Relaxed surfaces of Mg4CuAg3Sb4 (I-4c2)

Miller indices refer to the conventional cell with roughly a = 9.1 Å, c = 12.3 Å. A slab's termination, or an adsorbate's site, needn't be the most stable one. Unless it was free, the lattice is the bulk crystal's, which may come from another functional.

A (001) slab (12 Ag, 4 Cu, 16 Mg and 16 Sb atoms), relaxed in r2SCAN+rVV10 with the first 24 atoms held:
48
Lattice="9.1288 0 0 0 9.1288 0 0 0 25.4102" pbc="T T F"
Cu 0 0 10.307
Ag 1.914 1.914 10.307
Ag 6.479 2.65 10.307
Cu 4.564 4.564 10.307
Ag 2.65 6.479 10.307
Ag 7.214 7.214 10.307
Sb 4.258 2.18 11.93
Sb 8.823 2.384 11.93
Sb 0.306 6.745 11.93
Sb 4.871 6.949 11.93
Mg 6.556 0.297 11.997
Mg 1.992 4.268 11.997
Mg 7.137 4.861 11.997
Mg 2.573 8.832 11.997
Ag 0 0 13.413
Ag 4.564 4.564 13.413
Mg 4.861 1.992 14.83
Mg 0.297 2.573 14.83
Mg 8.832 6.556 14.83
Mg 4.268 7.137 14.83
Sb 2.384 0.306 14.896
Sb 6.949 4.258 14.896
Sb 2.18 4.871 14.896
Sb 6.745 8.823 14.896
Ag 0 0 7.624
Ag 4.564 4.564 7.624
Sb 6.658 0.388 8.476
Sb 2.094 4.176 8.476
Sb 7.035 4.952 8.476
Sb 2.471 8.741 8.476
Mg 4.2 1.951 8.809
Mg 8.764 2.614 8.809
Mg 0.364 6.515 8.809
Mg 4.929 7.178 8.809
Cu 0 0 16.316
Cu 4.564 4.564 16.316
Ag 7.298 1.882 16.554
Ag 2.733 2.682 16.554
Ag 6.395 6.446 16.554
Ag 1.831 7.247 16.554
Mg 2.871 0.327 18.036
Mg 7.435 4.237 18.036
Mg 1.694 4.891 18.036
Mg 6.258 8.802 18.036
Sb 0.484 2.16 18.247
Sb 5.049 2.404 18.247
Sb 4.08 6.725 18.247
Sb 8.644 6.969 18.247

A (110) slab (12 Ag, 4 Cu, 16 Mg and 16 Sb atoms), relaxed in r2SCAN+rVV10 with the first 18 atoms held:
48
Lattice="8.9595 0 0 -0.3418 8.953 0 0 0 26.2699" pbc="T T F"
Sb 0 6.565 11.377
Sb 3.967 6.864 11.377
Mg 6.515 0.387 11.517
Mg 6.753 4.09 11.517
Sb -0.03 2.088 11.81
Sb 4.339 2.389 11.81
Mg 2.167 4.572 11.936
Mg 1.8 8.857 11.936
Ag 6.463 6.715 12.615
Ag 2.154 2.238 13.655
Mg 4.131 6.613 14.334
Mg -0.164 6.816 14.334
Sb 6.396 4.526 14.46
Sb 6.531 8.904 14.46
Mg 4.788 2.049 14.753
Mg 8.48 2.428 14.753
Sb 1.91 4.727 14.893
Sb 2.057 8.702 14.893
Ag 6.463 6.715 7.483
Sb 2.002 0.118 7.868
Sb 2.307 4.359 7.868
Mg -0.062 2.093 8.067
Mg 4.371 2.384 8.067
Sb 6.407 0.281 8.24
Sb 6.861 4.196 8.24
Mg 0.322 6.486 8.383
Mg 3.645 6.944 8.383
Ag 4.03 0.332 9.929
Ag 0.279 4.144 9.929
Ag 4.471 4.567 9.863
Ag 8.456 8.863 9.863
Cu 2.154 2.238 9.97
Cu 6.463 6.715 10.057
Cu 2.154 2.238 16.213
Ag 8.439 4.914 16.341
Cu 6.463 6.715 16.3
Ag 4.487 8.516 16.341
Ag 0.084 0.165 16.407
Ag 4.225 4.311 16.407
Mg 1.818 5.046 17.887
Mg 2.149 8.383 17.887
Sb 4.687 1.937 18.03
Sb 8.582 2.54 18.03
Mg 6.402 4.494 18.203
Mg 6.524 8.935 18.203
Sb 4.35 6.481 18.402
Sb 8.576 6.948 18.402
Ag 2.154 2.238 18.787

A (100) slab (18 Ag, 6 Cu, 24 Mg and 24 Sb atoms), relaxed in r2SCAN+rVV10 with the first 24 atoms held:
72
Lattice="9.1288 0 0 0 12.4266 0 0 0 26.4849" pbc="T T F"
Mg 2.573 1.416 11.774
Sb 2.384 4.73 11.764
Mg 6.556 7.63 11.774
Sb 6.745 10.944 11.764
Ag 0 0 12.071
Cu 0 3.107 12.071
Ag 0 6.213 12.071
Cu 0 9.32 12.071
Mg 6.556 1.416 12.367
Sb 6.745 4.73 12.377
Mg 2.573 7.63 12.367
Sb 2.384 10.944 12.377
Ag 1.914 3.107 13.985
Ag 7.214 9.32 13.985
Mg 4.268 4.797 14.062
Mg 4.861 11.01 14.062
Sb 4.258 1.483 14.251
Sb 4.871 7.696 14.251
Sb 8.823 1.483 14.455
Sb 0.306 7.696 14.455
Mg 8.832 4.797 14.643
Mg 0.297 11.01 14.643
Ag 6.479 3.107 14.72
Ag 2.65 9.32 14.72
Sb 2.192 4.371 6.897
Sb 6.937 10.584 6.897
Sb 6.759 4.408 7.491
Sb 2.37 10.621 7.491
Mg 2.392 1.235 7.614
Ag 4.357 5.889 7.643
Mg 6.737 7.448 7.614
Ag 4.772 12.102 7.643
Mg 6.966 1.338 7.791
Cu 4.455 3.185 7.844
Mg 2.163 7.552 7.791
Cu 4.674 9.398 7.844
Mg 0.136 4.781 8.903
Mg 8.993 10.994 8.903
Ag 2.426 3.219 9.52
Ag 6.703 9.432 9.52
Sb 0.195 1.401 9.578
Sb 8.933 7.614 9.578
Sb 4.78 1.437 9.863
Sb 4.349 7.651 9.863
Ag 7.189 3.14 10.129
Mg 4.861 4.742 10.15
Ag 1.94 9.353 10.129
Mg 4.268 10.955 10.15
Mg 1.774 1.354 16.425
Sb 2.296 4.721 16.441
Mg 7.355 7.568 16.425
Sb 6.833 10.934 16.441
Cu 4.509 3.056 16.529
Cu 4.62 9.269 16.529
Ag 4.571 0.377 16.772
Ag 4.557 6.59 16.772
Sb 6.785 4.761 16.912
Sb 2.344 10.974 16.912
Mg 7.244 1.357 16.998
Mg 1.885 7.57 16.998
Mg 0.178 4.751 18.448
Mg 8.951 10.964 18.448
Ag 2.62 2.856 18.531
Ag 6.509 9.069 18.531
Mg 4.682 4.704 18.932
Mg 4.447 10.917 18.932
Sb 0.275 1.429 18.974
Sb 8.854 7.642 18.974
Ag 7.164 3.025 19.108
Ag 1.965 9.238 19.108
Sb 4.856 1.531 19.342
Sb 4.272 7.745 19.342

A (112) slab (18 Ag, 6 Cu, 24 Mg and 24 Sb atoms), relaxed in r2SCAN+rVV10 with the first 24 atoms held:
72
Lattice="8.9595 0 0 0 12.9101 0 0 0 26.1671" pbc="T T F"
Mg 7.199 4.845 11.677
Ag 4.789 6.455 11.702
Sb 7.244 7.925 11.812
Sb 2.771 8.357 12.014
Mg 7.501 10.881 11.967
Ag 0.684 0 12.063
Sb 7.556 1.902 12.112
Ag 0.684 6.455 12.063
Mg 2.826 4.426 12.159
Sb 3.083 1.469 12.314
Ag 5.538 0 12.424
Mg 3.128 11.3 12.45
Mg 4.855 8.065 14.112
Mg 0.861 2.029 14.2
Sb 4.992 4.986 14.152
Sb 0.714 11.008 14.151
Cu 7.489 0 14.301
Ag 7.489 3.748 14.301
Cu 7.489 6.455 14.301
Ag 7.489 9.162 14.301
Mg 5.157 2.029 14.403
Sb 1.026 4.986 14.451
Mg 1.163 8.065 14.491
Sb 5.304 11.008 14.452
Sb 2.485 1.553 7.166
Sb 2.952 8.365 7.329
Ag 0.122 0.1 7.36
Sb 7.059 1.926 7.408
Sb 7.459 7.96 7.538
Mg 2.616 11.472 7.498
Mg 2.823 4.527 7.748
Ag 4.812 0.328 7.775
Ag 5.039 6.582 7.809
Mg 7.262 10.845 7.805
Mg 7.398 4.749 8.017
Ag 0.906 6.613 7.981
Mg 0.09 1.754 9.534
Mg 5.452 8.593 9.605
Sb 4.979 4.563 9.687
Cu 3.026 7.202 9.686
Sb 0.484 11.425 9.661
Ag 2.836 2.595 9.794
Mg 0.357 8.532 9.836
Ag 2.935 10.033 9.812
Sb 0.703 4.615 9.882
Sb 5.35 11.473 9.885
Mg 5.675 1.722 9.952
Cu 2.841 12.846 10.017
Mg 2.889 11.272 16.066
Sb 2.969 1.539 16.243
Ag 0.536 12.883 16.165
Mg 3.144 4.404 16.3
Sb 7.442 1.869 16.462
Ag 5.381 12.819 16.488
Ag 5.328 6.197 16.727
Sb 3.186 8.205 16.724
Sb 7.62 7.931 16.836
Ag 1.01 6.296 16.999
Mg 7.527 11.033 16.964
Mg 7.672 4.603 17.582
Mg 0.851 8.992 18.245
Cu 3.325 0.062 18.338
Mg 0.706 1.845 18.397
Cu 3.167 5.85 18.45
Mg 5.477 8.866 18.392
Mg 5.549 1.777 18.648
Ag 3.233 10.38 18.636
Ag 3.144 3.023 18.706
Sb 0.835 11.798 18.83
Sb 5.342 4.71 19.188
Sb 5.613 11.712 19.164
Sb 0.955 4.652 19.32
